Relaxed structures: Fm-3m Co2FeSi(111) on R-3m CdCl2(0001)

1 cell of Co2FeSi(111) on 1 of CdCl2(0001), with [1-10] along [1-210]; the film is strained by −2.8% and −2.8% in the plane and +3.1% along its normal. The learned potential PET-MAD placed the film on the substrate, for up to three pairs of terminations. DFT then relaxed up to 6 Å on each side of the interface, with the rest of the substrate held and the rest of the film rigid, and the same atoms of each slab alone.

The interface (4 Cd, 8 Cl, 8 Co, 4 Fe and 4 Si atoms), relaxed in r2SCAN+rVV10:
28
Lattice="3.8401 0 0 -1.9201 3.3256 0 0 0 50.4" pbc="T T F"
Cl 1.917 1.107 7.623
Cd 1.918 3.325 9.066
Cl -0.002 2.217 10.502
Cl 0 0 13.463
Cd 0 2.217 14.903
Cl 1.92 1.109 16.342
Cl 0 2.217 19.256
Cd 1.92 1.109 20.695
Cl 0 0 22.134
Cl 1.939 1.083 25.059
Cd -1.901 3.299 26.475
Cl 0.022 2.188 28.035
Fe 0.03 2.179 30.459
Co 1.95 1.069 31.336
Si -1.89 3.287 31.901
Co 0.029 2.179 32.862
Fe 1.949 1.07 33.69
Co -1.891 3.287 34.501
Si 0.028 2.179 35.301
Co 1.949 1.069 36.123
Fe -1.891 3.287 36.955
Co 0.029 2.178 37.786
Si 1.949 1.069 38.617
Co -1.891 3.287 39.448
Fe 0.029 2.178 40.28
Co 1.949 1.069 41.111
Si -1.891 3.287 41.942
Co 0.029 2.178 42.774

The strained slab of Fm-3m Co2FeSi(111) alone (8 Co, 4 Fe and 4 Si atoms), relaxed in r2SCAN+rVV10:
16
Lattice="3.8401 0 0 -1.9201 3.3256 0 0 0 25.6" pbc="T T F"
Fe 0.036 2.171 6.713
Co 1.956 1.062 7.587
Si -1.885 3.279 8.137
Co 0.034 2.171 9.114
Fe 1.955 1.062 9.947
Co -1.885 3.279 10.759
Si 0.035 2.171 11.567
Co 1.956 1.062 12.384
Fe -1.884 3.279 13.216
Co 0.036 2.17 14.047
Si 1.956 1.062 14.878
Co -1.884 3.279 15.71
Fe 0.036 2.17 16.541
Co 1.956 1.062 17.372
Si -1.884 3.279 18.203
Co 0.036 2.17 19.035

The interface (4 Cd, 8 Cl, 8 Co, 4 Fe and 4 Si atoms), relaxed in r2SCAN+rVV10:
28
Lattice="3.8401 0 0 -1.9201 3.3256 0 0 0 50.4" pbc="T T F"
Cl 1.917 1.107 7.661
Cd 1.918 3.325 9.104
Cl -0.002 2.217 10.54
Cl 0 0 13.502
Cd 0 2.217 14.941
Cl 1.92 1.109 16.381
Cl 0 2.217 19.294
Cd 1.92 1.109 20.733
Cl 0 0 22.173
Cl 1.916 1.154 25.09
Cd -0.004 0.048 26.505
Cl -0.003 2.27 28.051
Co 0 2.291 30.366
Fe 1.922 1.182 31.167
Co 0.001 0.074 31.991
Si 0.001 2.292 32.745
Co 1.921 1.184 33.62
Fe 0.001 0.076 34.412
Co 0.001 2.293 35.257
Si 1.92 1.185 36.048
Co 0 0.077 36.879
Fe 0 2.294 37.711
Co 1.92 1.185 38.542
Si 0 0.077 39.373
Co 0 2.294 40.205
Fe 1.92 1.185 41.036
Co 0 0.077 41.867
Si 0 2.294 42.699

The strained slab of Fm-3m Co2FeSi(111) alone (8 Co, 4 Fe and 4 Si atoms), relaxed in r2SCAN+rVV10:
16
Lattice="3.8401 0 0 -1.9201 3.3256 0 0 0 25.6" pbc="T T F"
Co 0.002 2.303 6.727
Fe 1.923 1.194 7.528
Co 0.003 0.086 8.327
Si 0.003 2.303 9.09
Co 1.922 1.195 9.967
Fe 0.002 0.086 10.746
Co 0.002 2.303 11.596
Si 1.921 1.195 12.384
Co 0.002 0.086 13.216
Fe 0.001 2.304 14.047
Co 1.921 1.195 14.878
Si 0.002 0.086 15.71
Co 0.001 2.304 16.541
Fe 1.921 1.195 17.372
Co 0.002 0.086 18.203
Si 0.001 2.304 19.035

The interface (4 Cd, 8 Cl, 8 Co, 4 Fe and 4 Si atoms), relaxed in r2SCAN+rVV10:
28
Lattice="3.8401 0 0 -1.9201 3.3256 0 0 0 50.4" pbc="T T F"
Cl 1.917 1.107 7.259
Cd 1.918 3.325 8.703
Cl -0.002 2.217 10.138
Cl 0 0 13.1
Cd 0 2.217 14.539
Cl 1.92 1.109 15.979
Cl 0 2.217 18.892
Cd 1.92 1.109 20.331
Cl 0 0 21.771
Cl 2.378 1.34 24.807
Cd 0.465 0.233 26.241
Cl 0.471 2.452 27.674
Si 2.656 1.434 30.858
Co 0.736 0.326 31.585
Fe 0.734 2.545 32.203
Co 2.651 1.438 33.216
Si 0.732 0.33 33.946
Co 0.733 2.548 34.782
Fe 2.652 1.44 35.616
Co 0.733 0.331 36.421
Si 0.733 2.548 37.253
Co 2.653 1.44 38.084
Fe 0.733 0.331 38.915
Co 0.733 2.548 39.746
Si 2.653 1.44 40.578
Co 0.733 0.331 41.409
Fe 0.733 2.548 42.24
Co 2.653 1.44 43.072

The strained slab of Fm-3m Co2FeSi(111) alone (8 Co, 4 Fe and 4 Si atoms), relaxed in r2SCAN+rVV10:
16
Lattice="3.8401 0 0 -1.9201 3.3256 0 0 0 25.6" pbc="T T F"
Si 2.715 1.445 6.824
Co 0.795 0.337 7.548
Fe 0.793 2.555 8.17
Co 2.709 1.449 9.179
Si 0.789 0.34 9.909
Co 0.788 2.557 10.744
Fe 2.708 1.449 11.58
Co 0.788 0.34 12.384
Si 0.788 2.558 13.216
Co 2.708 1.449 14.047
Fe 0.788 0.34 14.878
Co 0.788 2.558 15.71
Si 2.708 1.449 16.541
Co 0.788 0.34 17.372
Fe 0.788 2.558 18.203
Co 2.708 1.449 19.035
